Relaxed structures from a DFT study of these cases:
- a single Cu adatom on bare monoclinic HfO2(-111)
- a 2-atom Cu cluster on bare monoclinic HfO2(-111)
- a 3-atom Cu cluster on bare monoclinic HfO2(-111)
- a 4-atom Cu cluster on bare monoclinic HfO2(-111)
- a 5-atom Cu cluster on bare monoclinic HfO2(-111)
- a 6-atom Cu cluster on bare monoclinic HfO2(-111)

They can include metastable forms and reference structures, such as a clean host or a free molecule. Learned potentials proposed many of the starting structures, and made any amorphous part.

A slab (Cu3Hf36O72, net moment 1 μB), relaxed in PBEsol with the first 36 atoms held:
111
Lattice="11.8704 0 0 -4.9449 11.0328 0 0 0 27.3" pbc="T T F"
O 7.924 3.174 2
O 2.319 6.852 2
O -3.286 10.529 2
O 10.59 0.416 2.448
O 4.985 4.093 2.448
O -0.62 7.771 2.448
O 4.385 0.5 2.553
O -1.22 4.177 2.553
O 5.045 7.855 2.553
O 8.164 0.628 2.949
Hf 9.442 2.306 2.904
O 2.559 4.306 2.949
Hf 3.837 5.984 2.904
O -3.046 7.983 2.949
Hf -1.768 9.662 2.904
O 1.771 1.988 3.136
O 8.036 5.665 3.136
O 2.431 9.343 3.136
Hf 3.79 2.556 3.16
Hf -1.815 6.234 3.16
Hf 4.451 9.911 3.16
Hf 6.25 0.095 3.445
Hf 0.579 0.316 3.425
Hf 0.645 3.772 3.445
Hf 6.844 3.994 3.425
Hf 6.91 7.45 3.445
Hf 1.239 7.671 3.425
O 5.826 2.098 3.943
O 0.221 5.776 3.943
O 6.486 9.454 3.943
O -0.571 2.208 4.154
O 5.695 5.886 4.154
O 0.09 9.564 4.154
O 8.513 3.06 4.492
O 2.908 6.738 4.492
O -2.697 10.416 4.492
O 3.741 2.911 5.124
O -1.867 6.574 5.128
O 4.396 10.256 5.131
O 6.637 0.177 5.495
O 1.031 3.862 5.497
O 7.297 7.535 5.494
O 0.228 0.266 5.732
O 6.494 3.945 5.728
O 0.89 7.622 5.726
Hf 5.485 2.022 6.04
Hf -0.121 5.694 6.023
Hf 6.141 9.378 6.021
O 4.207 0.424 6.158
O -1.397 4.107 6.186
O 4.867 7.784 6.167
Hf -0.284 2.252 6.284
Hf 5.979 5.92 6.276
Hf 0.376 9.604 6.265
Hf 8.528 3.521 6.494
Hf 2.929 7.225 6.492
Hf -2.675 10.902 6.494
O 9.651 1.673 6.585
O 4.051 5.354 6.614
O -1.563 9.031 6.587
Hf 2.777 3.749 6.744
Hf -2.834 7.447 6.733
Hf 8.366 0.091 6.75
O 1.754 1.845 7.043
O 8.032 5.513 7.048
O 2.413 9.201 7.051
O 7.235 1.915 7.262
O 1.62 5.607 7.27
O -3.991 9.275 7.27
O 4.459 2.815 7.632
O -1.09 6.562 7.629
O 5.169 10.223 7.638
O -0.243 2.756 8.291
O 6.06 6.515 8.268
O 0.41 10.142 8.269
O 8.88 3.592 8.627
O 3.244 7.269 8.611
O -2.383 10.923 8.605
O 8.032 0.029 8.843
O 2.431 3.704 8.843
O -3.173 7.364 8.822
O 6.421 3.833 9.197
Hf 1.41 1.793 9.337
Hf 7.725 5.43 9.26
Hf 2.001 5.708 9.31
Hf 2.072 9.178 9.338
Hf -3.597 9.362 9.316
Hf 7.679 2.044 9.369
O 0.234 0.106 9.613
Hf 4.448 3.285 9.621
Hf -1.128 6.933 9.589
O 0.886 7.502 9.575
Hf 5.148 10.575 9.598
Hf 5.054 7.181 9.825
O 5.733 1.488 9.92
Hf -1.168 3.504 9.912
O 0.111 5.193 9.879
O 6.39 8.81 9.907
Hf -0.557 10.828 9.854
O 9.601 1.537 10.13
O 3.869 5.329 10.199
O -1.728 8.976 10.207
O 3.286 1.675 10.283
O -2.314 5.42 10.29
O 3.937 9.04 10.304
O 0.362 2.613 10.779
O 6.542 6.174 10.799
O 0.972 9.964 10.767
Cu 6.109 2.289 11.699
Cu 6.441 4.551 11.755
Cu 8.296 3.135 11.886

A slab (Cu3Hf36O72, net moment 1 μB), relaxed in rev-vdW-DF2 with the first 36 atoms held:
111
Lattice="11.8704 0 0 -4.9449 11.0328 0 0 0 27.3" pbc="T T F"
O 7.924 3.174 2
O 2.319 6.852 2
O -3.286 10.529 2
O 10.59 0.416 2.448
O 4.985 4.093 2.448
O -0.62 7.771 2.448
O 4.385 0.5 2.553
O -1.22 4.177 2.553
O 5.045 7.855 2.553
O 8.164 0.628 2.949
Hf 9.442 2.306 2.904
O 2.559 4.306 2.949
Hf 3.837 5.984 2.904
O -3.046 7.983 2.949
Hf -1.768 9.662 2.904
O 1.771 1.988 3.136
O 8.036 5.665 3.136
O 2.431 9.343 3.136
Hf 3.79 2.556 3.16
Hf -1.815 6.234 3.16
Hf 4.451 9.911 3.16
Hf 6.25 0.095 3.445
Hf 0.579 0.316 3.425
Hf 0.645 3.772 3.445
Hf 6.844 3.994 3.425
Hf 6.91 7.45 3.445
Hf 1.239 7.671 3.425
O 5.826 2.098 3.943
O 0.221 5.776 3.943
O 6.486 9.454 3.943
O -0.571 2.208 4.154
O 5.695 5.886 4.154
O 0.09 9.564 4.154
O 8.513 3.06 4.492
O 2.908 6.738 4.492
O -2.697 10.416 4.492
O 3.739 2.916 5.139
O -1.87 6.577 5.143
O 4.394 10.262 5.145
O 6.643 0.18 5.51
O 1.036 3.865 5.511
O 7.304 7.538 5.508
O 0.887 7.621 5.747
O 0.224 0.265 5.754
O 6.491 3.943 5.752
Hf -0.12 5.699 6.045
Hf 6.142 9.382 6.042
Hf 5.486 2.025 6.063
O 4.205 0.423 6.174
O -1.399 4.107 6.207
O 4.865 7.784 6.18
Hf -0.283 2.254 6.31
Hf 5.979 5.923 6.3
Hf 0.377 9.606 6.29
Hf 8.527 3.517 6.517
Hf 2.928 7.22 6.514
Hf -2.678 10.898 6.515
O 9.651 1.668 6.613
O 4.051 5.35 6.641
O -1.564 9.027 6.609
Hf 8.365 0.083 6.781
Hf 2.776 3.742 6.772
Hf -2.835 7.439 6.761
O 1.754 1.842 7.07
O 8.031 5.511 7.077
O 2.414 9.198 7.079
O 7.228 1.912 7.306
O 1.613 5.603 7.31
O -3.999 9.271 7.309
O 4.459 2.801 7.675
O -1.088 6.552 7.674
O 5.171 10.208 7.682
O -0.247 2.754 8.335
O 6.051 6.515 8.309
O 0.403 10.133 8.312
O 3.249 7.267 8.647
O -2.377 10.922 8.639
O 8.879 3.593 8.671
O 8.027 0.025 8.89
O 2.432 3.7 8.889
O -3.173 7.362 8.866
O 6.417 3.836 9.259
Hf 7.72 5.433 9.311
Hf 1.408 1.794 9.392
Hf 7.67 2.041 9.427
Hf 1.998 5.705 9.363
Hf 2.069 9.178 9.395
Hf -3.6 9.36 9.368
Hf -1.133 6.928 9.649
O 0.882 7.502 9.632
O 0.231 0.106 9.659
Hf 4.446 3.278 9.68
Hf 5.144 10.57 9.655
O 0.108 5.185 9.939
Hf 5.049 7.175 9.888
Hf -0.562 10.826 9.913
O 5.728 1.488 9.971
Hf -1.177 3.497 9.975
O 6.39 8.804 9.97
O 9.599 1.532 10.192
O 3.861 5.327 10.274
O -1.735 8.976 10.282
O 3.277 1.668 10.361
O -2.326 5.416 10.366
O 3.929 9.032 10.382
O 0.363 2.608 10.849
O 0.978 9.969 10.837
O 6.547 6.165 10.862
Cu 6.084 2.264 11.82
Cu 6.433 4.552 11.891
Cu 8.307 3.104 12.005

A slab (Cu3Hf36O72, net moment 1 μB), relaxed in PBEsol with the first 36 atoms held:
111
Lattice="11.8704 0 0 -4.9449 11.0328 0 0 0 27.3" pbc="T T F"
O 7.924 3.174 2
O 2.319 6.852 2
O -3.286 10.529 2
O 10.59 0.416 2.448
O 4.985 4.093 2.448
O -0.62 7.771 2.448
O 4.385 0.5 2.553
O -1.22 4.177 2.553
O 5.045 7.855 2.553
O 8.164 0.628 2.949
Hf 9.442 2.306 2.904
O 2.559 4.306 2.949
Hf 3.837 5.984 2.904
O -3.046 7.983 2.949
Hf -1.768 9.662 2.904
O 1.771 1.988 3.136
O 8.036 5.665 3.136
O 2.431 9.343 3.136
Hf 3.79 2.556 3.16
Hf -1.815 6.234 3.16
Hf 4.451 9.911 3.16
Hf 6.25 0.095 3.445
Hf 0.579 0.316 3.425
Hf 0.645 3.772 3.445
Hf 6.844 3.994 3.425
Hf 6.91 7.45 3.445
Hf 1.239 7.671 3.425
O 5.826 2.098 3.943
O 0.221 5.776 3.943
O 6.486 9.454 3.943
O -0.571 2.208 4.154
O 5.695 5.886 4.154
O 0.09 9.564 4.154
O 8.513 3.06 4.492
O 2.908 6.738 4.492
O -2.697 10.416 4.492
O 3.733 2.896 5.138
O -1.868 6.587 5.117
O 4.401 10.258 5.127
O 6.636 0.185 5.496
O 1.034 3.847 5.495
O 7.291 7.543 5.494
O 0.237 0.273 5.727
O 6.489 3.942 5.73
O 0.883 7.62 5.73
Hf 5.478 2.026 6.029
Hf -0.118 5.692 6.026
Hf 6.142 9.379 6.021
O 4.212 0.425 6.174
O -1.4 4.101 6.151
O 4.87 7.786 6.191
Hf -0.283 2.251 6.269
Hf 5.978 5.928 6.279
Hf 0.377 9.597 6.276
Hf 8.532 3.549 6.496
Hf 2.922 7.191 6.493
Hf -2.669 10.902 6.499
O 9.647 1.683 6.59
O 4.046 5.344 6.576
O -1.551 9.026 6.614
Hf 8.375 0.099 6.731
Hf -2.843 7.433 6.725
Hf 2.764 3.769 6.766
O 8.006 5.526 7.039
O 2.436 9.188 7.027
O 1.76 1.843 7.071
O 7.218 1.926 7.274
O 1.621 5.589 7.25
O -3.981 9.292 7.267
O -1.177 6.475 7.604
O 5.182 10.255 7.622
O 4.514 2.866 7.663
O -0.24 2.804 8.267
O 5.995 6.417 8.294
O 0.467 10.185 8.279
O 8.818 3.579 8.61
O 3.273 7.241 8.62
O -2.324 10.925 8.622
O 8.038 0.013 8.814
O -3.185 7.378 8.821
O 2.455 3.736 8.863
O 0.776 7.525 9.161
Hf 2.137 9.087 9.237
Hf 1.421 1.827 9.342
Hf 7.617 2.008 9.323
Hf 7.659 5.468 9.34
Hf -3.576 9.383 9.31
Hf 1.972 5.747 9.385
O 0.251 0.149 9.577
Hf 4.478 3.199 9.637
O 6.481 3.781 9.634
Hf -1.163 6.927 9.553
Hf 5.15 10.637 9.579
O 5.734 1.44 9.938
Hf -1.192 3.516 9.856
O 0.085 5.229 9.896
Hf 5.107 7.229 9.895
O 6.393 8.877 9.856
Hf -0.509 10.8 9.863
O 9.49 1.629 10.197
O -1.716 8.961 10.209
O 3.283 1.663 10.314
O -2.349 5.367 10.289
O 3.983 9.118 10.262
O 3.897 5.216 10.358
O 0.325 2.634 10.757
O 6.607 6.303 10.774
O 0.985 9.749 10.816
Cu 3.077 6.324 11.768
Cu 1.728 8.255 11.804
Cu 2.638 7.391 13.749

A slab (Cu3Hf36O72, net moment 1 μB), relaxed in rev-vdW-DF2 with the first 36 atoms held:
111
Lattice="11.8704 0 0 -4.9449 11.0328 0 0 0 27.3" pbc="T T F"
O 7.924 3.174 2
O 2.319 6.852 2
O -3.286 10.529 2
O 10.59 0.416 2.448
O 4.985 4.093 2.448
O -0.62 7.771 2.448
O 4.385 0.5 2.553
O -1.22 4.177 2.553
O 5.045 7.855 2.553
O 8.164 0.628 2.949
Hf 9.442 2.306 2.904
O 2.559 4.306 2.949
Hf 3.837 5.984 2.904
O -3.046 7.983 2.949
Hf -1.768 9.662 2.904
O 1.771 1.988 3.136
O 8.036 5.665 3.136
O 2.431 9.343 3.136
Hf 3.79 2.556 3.16
Hf -1.815 6.234 3.16
Hf 4.451 9.911 3.16
Hf 6.25 0.095 3.445
Hf 0.579 0.316 3.425
Hf 0.645 3.772 3.445
Hf 6.844 3.994 3.425
Hf 6.91 7.45 3.445
Hf 1.239 7.671 3.425
O 5.826 2.098 3.943
O 0.221 5.776 3.943
O 6.486 9.454 3.943
O -0.571 2.208 4.154
O 5.695 5.886 4.154
O 0.09 9.564 4.154
O 8.513 3.06 4.492
O 2.908 6.738 4.492
O -2.697 10.416 4.492
O -1.87 6.593 5.131
O 4.398 10.26 5.141
O 3.731 2.9 5.152
O 6.643 0.187 5.51
O 1.04 3.849 5.51
O 7.296 7.545 5.508
O 0.233 0.272 5.748
O 6.486 3.941 5.752
O 0.88 7.619 5.752
Hf 5.479 2.029 6.05
Hf -0.117 5.696 6.048
Hf 6.143 9.383 6.043
O 4.209 0.424 6.189
O -1.402 4.099 6.166
O 4.868 7.786 6.212
Hf -0.282 2.252 6.295
Hf 5.978 5.929 6.305
Hf 0.378 9.599 6.301
Hf 8.53 3.545 6.517
Hf 2.92 7.187 6.516
Hf -2.671 10.898 6.521
O 9.646 1.678 6.614
O 4.045 5.34 6.602
O -1.55 9.022 6.642
Hf 8.374 0.091 6.76
Hf 2.763 3.761 6.794
Hf -2.844 7.425 6.753
O 1.759 1.84 7.101
O 8.006 5.523 7.066
O 2.436 9.186 7.059
O 7.211 1.922 7.315
O 1.614 5.585 7.29
O -3.989 9.288 7.306
O -1.178 6.457 7.647
O 4.516 2.854 7.706
O 5.185 10.245 7.668
O -0.248 2.798 8.314
O 5.991 6.411 8.339
O 0.46 10.188 8.32
O 8.826 3.579 8.646
O 3.275 7.244 8.662
O -2.323 10.924 8.657
O 8.04 0.01 8.861
O 2.452 3.73 8.908
O -3.185 7.375 8.867
O 0.771 7.528 9.204
Hf 2.132 9.089 9.292
Hf 1.418 1.827 9.4
Hf 7.615 2.006 9.376
Hf 7.659 5.469 9.397
Hf 1.973 5.744 9.437
Hf -3.58 9.38 9.362
O 0.245 0.148 9.636
Hf -1.165 6.924 9.61
Hf 5.145 10.63 9.639
Hf 4.476 3.196 9.693
O 6.48 3.782 9.685
Hf -1.199 3.512 9.922
O 6.389 8.867 9.911
Hf -0.517 10.8 9.921
O 5.734 1.436 9.999
O 0.086 5.225 9.955
Hf 5.098 7.217 9.959
O 9.484 1.629 10.274
O -1.723 8.962 10.282
O 3.973 9.111 10.342
O 3.276 1.659 10.39
O 3.906 5.214 10.406
O -2.355 5.362 10.369
O 0.331 2.635 10.829
O 6.61 6.3 10.846
O 0.986 9.754 10.877
Cu 3.057 6.295 11.868
Cu 1.715 8.254 11.909
Cu 2.671 7.4 13.872

A slab (Cu4Hf36O72), relaxed in r2SCAN+rVV10 with the first 36 atoms held:
112
Lattice="11.8704 0 0 -4.9449 11.0328 0 0 0 27.3" pbc="T T F"
O 7.924 3.174 2
O 2.319 6.852 2
O -3.286 10.529 2
O 10.59 0.416 2.448
O 4.985 4.093 2.448
O -0.62 7.771 2.448
O 4.385 0.5 2.553
O -1.22 4.177 2.553
O 5.045 7.855 2.553
O 8.164 0.628 2.949
Hf 9.442 2.306 2.904
O 2.559 4.306 2.949
Hf 3.837 5.984 2.904
O -3.046 7.983 2.949
Hf -1.768 9.662 2.904
O 1.771 1.988 3.136
O 8.036 5.665 3.136
O 2.431 9.343 3.136
Hf 3.79 2.556 3.16
Hf -1.815 6.234 3.16
Hf 4.451 9.911 3.16
Hf 6.25 0.095 3.445
Hf 0.579 0.316 3.425
Hf 0.645 3.772 3.445
Hf 6.844 3.994 3.425
Hf 6.91 7.45 3.445
Hf 1.239 7.671 3.425
O 5.826 2.098 3.943
O 0.221 5.776 3.943
O 6.486 9.454 3.943
O -0.571 2.208 4.154
O 5.695 5.886 4.154
O 0.09 9.564 4.154
O 8.513 3.06 4.492
O 2.908 6.738 4.492
O -2.697 10.416 4.492
O 3.726 2.875 5.125
O -1.877 6.539 5.134
O 4.389 10.235 5.132
O 6.632 0.163 5.503
O 1.021 3.861 5.496
O 7.294 7.523 5.499
O 0.226 0.26 5.734
O 6.494 3.944 5.723
O 0.893 7.617 5.727
Hf 5.492 2.027 6.044
Hf -0.122 5.696 6.033
Hf 6.146 9.376 6.026
O 4.884 7.78 6.231
O 4.233 0.423 6.269
Hf -0.282 2.237 6.299
O -1.381 4.103 6.266
Hf 5.977 5.905 6.277
Hf 0.371 9.581 6.278
Hf 8.535 3.517 6.514
O 4.022 5.366 6.545
Hf 2.935 7.21 6.49
O -1.588 9.02 6.523
Hf -2.676 10.888 6.489
O 9.646 1.666 6.562
Hf 8.371 0.092 6.745
Hf 2.761 3.761 6.73
Hf -2.839 7.427 6.736
O 1.77 1.836 7.034
O 8.028 5.496 7.063
O 2.426 9.189 7.067
O 7.242 1.935 7.25
O 1.61 5.599 7.286
O -3.991 9.271 7.274
O 4.512 2.983 7.588
O -1.059 6.617 7.635
O 5.185 10.243 7.628
O -0.286 2.606 8.325
O 5.981 6.296 8.315
O 0.329 9.829 8.324
O 3.19 7.237 8.624
O -2.394 10.898 8.607
O 8.797 3.563 8.709
O 2.412 3.655 8.832
O -3.188 7.337 8.816
O 3.078 11.006 8.829
Hf 1.987 5.666 9.343
Hf 2.094 9.098 9.325
Hf -3.606 9.328 9.328
O 5.571 1.387 9.353
Hf 1.373 1.749 9.353
Hf 7.586 1.961 9.413
Hf 7.674 5.432 9.361
Hf 4.41 3.169 9.577
Hf -1.113 6.953 9.602
Hf 5.147 10.495 9.597
O 0.246 0.047 9.716
O 6.404 3.759 9.731
O 0.053 5.14 9.763
O 0.919 7.459 9.811
O 6.356 8.748 9.78
Hf -0.577 10.828 9.806
Hf 5.059 7.087 9.892
Hf -1.184 3.46 9.965
O 9.66 1.447 10.138
O 3.839 5.267 10.23
O -1.743 8.95 10.232
O 3.267 1.636 10.338
O 3.925 8.985 10.339
O -2.331 5.526 10.401
O 0.387 2.622 10.799
O 6.584 6.234 10.81
O 1.048 10.106 10.812
Cu 6.762 0.67 11.647
Cu 6.855 3.091 11.754
Cu 8.83 2.023 11.853
Cu 8.928 4.344 11.944

A slab (Cu4Hf36O72), relaxed in r2SCAN+rVV10 with the first 36 atoms held:
112
Lattice="11.8704 0 0 -4.9449 11.0328 0 0 0 27.3" pbc="T T F"
O 7.924 3.174 2
O 2.319 6.852 2
O -3.286 10.529 2
O 10.59 0.416 2.448
O 4.985 4.093 2.448
O -0.62 7.771 2.448
O 4.385 0.5 2.553
O -1.22 4.177 2.553
O 5.045 7.855 2.553
O 8.164 0.628 2.949
Hf 9.442 2.306 2.904
O 2.559 4.306 2.949
Hf 3.837 5.984 2.904
O -3.046 7.983 2.949
Hf -1.768 9.662 2.904
O 1.771 1.988 3.136
O 8.036 5.665 3.136
O 2.431 9.343 3.136
Hf 3.79 2.556 3.16
Hf -1.815 6.234 3.16
Hf 4.451 9.911 3.16
Hf 6.25 0.095 3.445
Hf 0.579 0.316 3.425
Hf 0.645 3.772 3.445
Hf 6.844 3.994 3.425
Hf 6.91 7.45 3.445
Hf 1.239 7.671 3.425
O 5.826 2.098 3.943
O 0.221 5.776 3.943
O 6.486 9.454 3.943
O -0.571 2.208 4.154
O 5.695 5.886 4.154
O 0.09 9.564 4.154
O 8.513 3.06 4.492
O 2.908 6.738 4.492
O -2.697 10.416 4.492
O 3.732 2.873 5.133
O -1.876 6.568 5.134
O 4.391 10.24 5.122
O 6.627 0.184 5.495
O 1.031 3.85 5.498
O 7.298 7.525 5.504
O 0.227 0.263 5.73
O 6.498 3.943 5.729
O 0.884 7.616 5.735
Hf 5.481 2.019 6.032
Hf -0.123 5.701 6.024
Hf 6.157 9.38 6.041
O 4.218 0.428 6.246
O -1.387 4.104 6.206
O 4.889 7.778 6.24
Hf -0.289 2.231 6.272
Hf 5.977 5.91 6.277
Hf 0.378 9.595 6.295
Hf 8.541 3.536 6.49
O 4.025 5.344 6.538
Hf 2.931 7.214 6.489
Hf -2.675 10.87 6.519
O 9.633 1.683 6.563
O -1.561 9.023 6.571
Hf 8.364 0.081 6.725
Hf 2.767 3.754 6.735
Hf -2.842 7.454 6.762
O 2.432 9.191 7.029
O 1.762 1.823 7.054
O 8.03 5.516 7.069
O 7.215 1.925 7.281
O 1.614 5.596 7.275
O -3.976 9.286 7.277
O 4.539 2.923 7.64
O -1.086 6.553 7.632
O 5.149 10.286 7.589
O -0.27 2.683 8.294
O 5.955 6.23 8.316
O 0.401 10.014 8.309
O 8.805 3.567 8.619
O 3.229 7.226 8.607
O -2.384 10.925 8.693
O 2.43 3.668 8.817
O -3.183 7.352 8.847
O 3.077 11.027 8.826
Hf 1.403 1.753 9.323
Hf 7.599 2.002 9.333
Hf 7.707 5.433 9.313
Hf 2.007 5.659 9.326
Hf 2.045 9.12 9.35
Hf -3.642 9.366 9.448
O 6.253 8.773 9.482
O 0.144 0.103 9.566
Hf 4.483 3.269 9.607
Hf -1.111 6.823 9.597
Hf 5.082 10.551 9.563
O 0.913 7.417 9.683
O 5.67 1.484 9.789
O 6.513 3.799 9.755
O 0.107 5.088 9.818
Hf 5.028 7.155 9.824
Hf -1.194 3.421 9.89
Hf -0.512 10.837 9.944
O -1.491 8.826 10.085
O 9.455 1.6 10.222
O 3.871 5.279 10.236
O -2.336 5.309 10.332
O 3.926 9.009 10.333
O 3.262 1.818 10.404
O 0.325 2.539 10.791
O 6.648 6.387 10.811
O 1.05 9.984 10.794
Cu 7.518 7.885 11.691
Cu -2.27 9.315 11.757
Cu 2.485 0.645 11.874
Cu -4.183 10.115 12.46

A slab (Cu4Hf36O72), relaxed in r2SCAN+rVV10 with the first 36 atoms held:
112
Lattice="11.8704 0 0 -4.9449 11.0328 0 0 0 27.3" pbc="T T F"
O 7.924 3.174 2
O 2.319 6.852 2
O -3.286 10.529 2
O 10.59 0.416 2.448
O 4.985 4.093 2.448
O -0.62 7.771 2.448
O 4.385 0.5 2.553
O -1.22 4.177 2.553
O 5.045 7.855 2.553
O 8.164 0.628 2.949
Hf 9.442 2.306 2.904
O 2.559 4.306 2.949
Hf 3.837 5.984 2.904
O -3.046 7.983 2.949
Hf -1.768 9.662 2.904
O 1.771 1.988 3.136
O 8.036 5.665 3.136
O 2.431 9.343 3.136
Hf 3.79 2.556 3.16
Hf -1.815 6.234 3.16
Hf 4.451 9.911 3.16
Hf 6.25 0.095 3.445
Hf 0.579 0.316 3.425
Hf 0.645 3.772 3.445
Hf 6.844 3.994 3.425
Hf 6.91 7.45 3.445
Hf 1.239 7.671 3.425
O 5.826 2.098 3.943
O 0.221 5.776 3.943
O 6.486 9.454 3.943
O -0.571 2.208 4.154
O 5.695 5.886 4.154
O 0.09 9.564 4.154
O 8.513 3.06 4.492
O 2.908 6.738 4.492
O -2.697 10.416 4.492
O 3.73 2.895 5.132
O -1.871 6.561 5.126
O 4.39 10.226 5.135
O 6.631 0.176 5.498
O 1.031 3.846 5.502
O 7.289 7.535 5.494
O 0.227 0.258 5.731
O 6.493 3.937 5.731
O 0.883 7.619 5.724
Hf 5.476 2.025 6.026
Hf -0.103 5.702 6.044
Hf 6.138 9.371 6.036
O 4.212 0.427 6.211
O -1.372 4.098 6.247
Hf -0.286 2.231 6.279
Hf 5.989 5.911 6.278
O 4.877 7.781 6.254
Hf 0.367 9.589 6.271
O 9.63 1.662 6.545
Hf 8.543 3.528 6.487
Hf 2.919 7.194 6.516
Hf -2.676 10.888 6.49
O 4.052 5.354 6.575
O -1.582 9.036 6.562
Hf 8.366 0.072 6.737
Hf -2.842 7.429 6.735
Hf 2.761 3.784 6.761
O 8.061 5.5 7.023
O 2.405 9.183 7.048
O 1.758 1.834 7.058
O 7.219 1.921 7.275
O 1.637 5.613 7.268
O -4 9.269 7.285
O 4.512 2.881 7.629
O -1.098 6.614 7.606
O 5.187 10.268 7.649
O -0.316 2.555 8.321
O 6.088 6.355 8.281
O 0.368 10.031 8.298
O 8.825 3.563 8.623
O -2.43 10.922 8.62
O 3.214 7.296 8.696
O 2.389 3.647 8.83
O -3.182 7.338 8.841
O 3.08 11.021 8.816
Hf 1.43 1.748 9.318
Hf 7.596 1.98 9.326
Hf 7.689 5.414 9.342
Hf 2.02 9.127 9.343
Hf -3.624 9.348 9.335
O 0.005 5.093 9.54
Hf 2.019 5.655 9.492
Hf 4.471 3.181 9.591
Hf -1.149 6.874 9.58
O 0.843 7.442 9.643
Hf 5.122 10.617 9.618
O 6.512 3.747 9.679
O 0.223 0.107 9.758
O 5.698 1.423 9.805
Hf -1.226 3.476 9.838
Hf 5.05 7.152 9.807
O 6.304 8.817 9.778
O 4.096 5.191 9.9
Hf -0.559 10.798 9.89
O 9.465 1.593 10.233
O -1.767 8.963 10.22
O 3.256 1.637 10.328
O -2.334 5.337 10.349
O 3.86 9.186 10.443
O 0.365 2.688 10.827
O 6.634 6.233 10.835
O 0.955 9.928 10.796
Cu 1.399 4.139 11.618
Cu 3.693 7.997 12.011
Cu 2.928 5.776 12.147
Cu 5.291 6.358 12.255

A slab (Cu4Hf36O72), relaxed in r2SCAN+rVV10 with the first 36 atoms held:
112
Lattice="11.8704 0 0 -4.9449 11.0328 0 0 0 27.3" pbc="T T F"
O 7.924 3.174 2
O 2.319 6.852 2
O -3.286 10.529 2
O 10.59 0.416 2.448
O 4.985 4.093 2.448
O -0.62 7.771 2.448
O 4.385 0.5 2.553
O -1.22 4.177 2.553
O 5.045 7.855 2.553
O 8.164 0.628 2.949
Hf 9.442 2.306 2.904
O 2.559 4.306 2.949
Hf 3.837 5.984 2.904
O -3.046 7.983 2.949
Hf -1.768 9.662 2.904
O 1.771 1.988 3.136
O 8.036 5.665 3.136
O 2.431 9.343 3.136
Hf 3.79 2.556 3.16
Hf -1.815 6.234 3.16
Hf 4.451 9.911 3.16
Hf 6.25 0.095 3.445
Hf 0.579 0.316 3.425
Hf 0.645 3.772 3.445
Hf 6.844 3.994 3.425
Hf 6.91 7.45 3.445
Hf 1.239 7.671 3.425
O 5.826 2.098 3.943
O 0.221 5.776 3.943
O 6.486 9.454 3.943
O -0.571 2.208 4.154
O 5.695 5.886 4.154
O 0.09 9.564 4.154
O 8.513 3.06 4.492
O 2.908 6.738 4.492
O -2.697 10.416 4.492
O 3.744 2.907 5.128
O -1.869 6.589 5.14
O 4.4 10.267 5.116
O 6.633 0.187 5.492
O 1.034 3.866 5.497
O 7.304 7.519 5.5
O 0.223 0.268 5.734
O 6.504 3.952 5.731
O 0.884 7.62 5.734
Hf 5.482 2.022 6.031
Hf -0.13 5.713 6.038
Hf 6.162 9.375 6.04
O 4.208 0.436 6.19
O -1.397 4.109 6.161
O 4.878 7.778 6.177
Hf -0.285 2.245 6.274
Hf 5.979 5.924 6.271
Hf 0.377 9.607 6.277
Hf 8.547 3.54 6.487
Hf 2.933 7.225 6.492
Hf -2.684 10.87 6.503
O 9.658 1.676 6.616
O 4.038 5.357 6.57
O -1.548 9.031 6.592
Hf 8.368 0.074 6.722
Hf 2.772 3.777 6.727
Hf -2.836 7.465 6.775
O 1.779 1.841 7.02
O 2.416 9.196 7.033
O 8.034 5.519 7.075
O 7.226 1.934 7.273
O 1.614 5.607 7.284
O -3.973 9.271 7.257
O 4.53 2.902 7.638
O 5.09 10.169 7.595
O -1.095 6.544 7.675
O -0.189 2.862 8.263
O 6.001 6.38 8.293
O 0.446 10.154 8.272
O 8.859 3.582 8.611
O 3.245 7.248 8.608
O -2.366 10.956 8.639
O 8.048 0.021 8.829
O 2.446 3.692 8.822
O -3.182 7.393 8.869
O 0.123 0.182 9.146
Hf 1.485 1.762 9.225
Hf 7.625 2.018 9.32
Hf 7.731 5.453 9.276
Hf 2.009 5.682 9.335
Hf 2.07 9.158 9.342
Hf -3.598 9.42 9.459
Hf 4.497 3.257 9.603
O 6.52 3.835 9.636
O 0.896 7.468 9.594
Hf 5.124 10.595 9.552
Hf -1.126 6.923 9.652
O 6.319 8.849 9.72
Hf 5.041 7.196 9.832
O 5.735 1.517 9.86
Hf -1.165 3.46 9.858
Hf -0.511 10.852 9.874
O 0.143 5.129 9.967
O -1.563 8.954 10.064
O 9.495 1.626 10.206
O 3.888 5.307 10.226
O 3.311 1.733 10.283
O -2.325 5.324 10.297
O 3.924 9.03 10.311
O 0.312 2.401 10.791
O 6.634 6.341 10.804
O 1.016 9.976 10.775
Cu 0.681 0.609 11.551
Cu 7.868 7.279 11.841
Cu -3.461 9.589 12.162
Cu -2.129 7.827 12.955
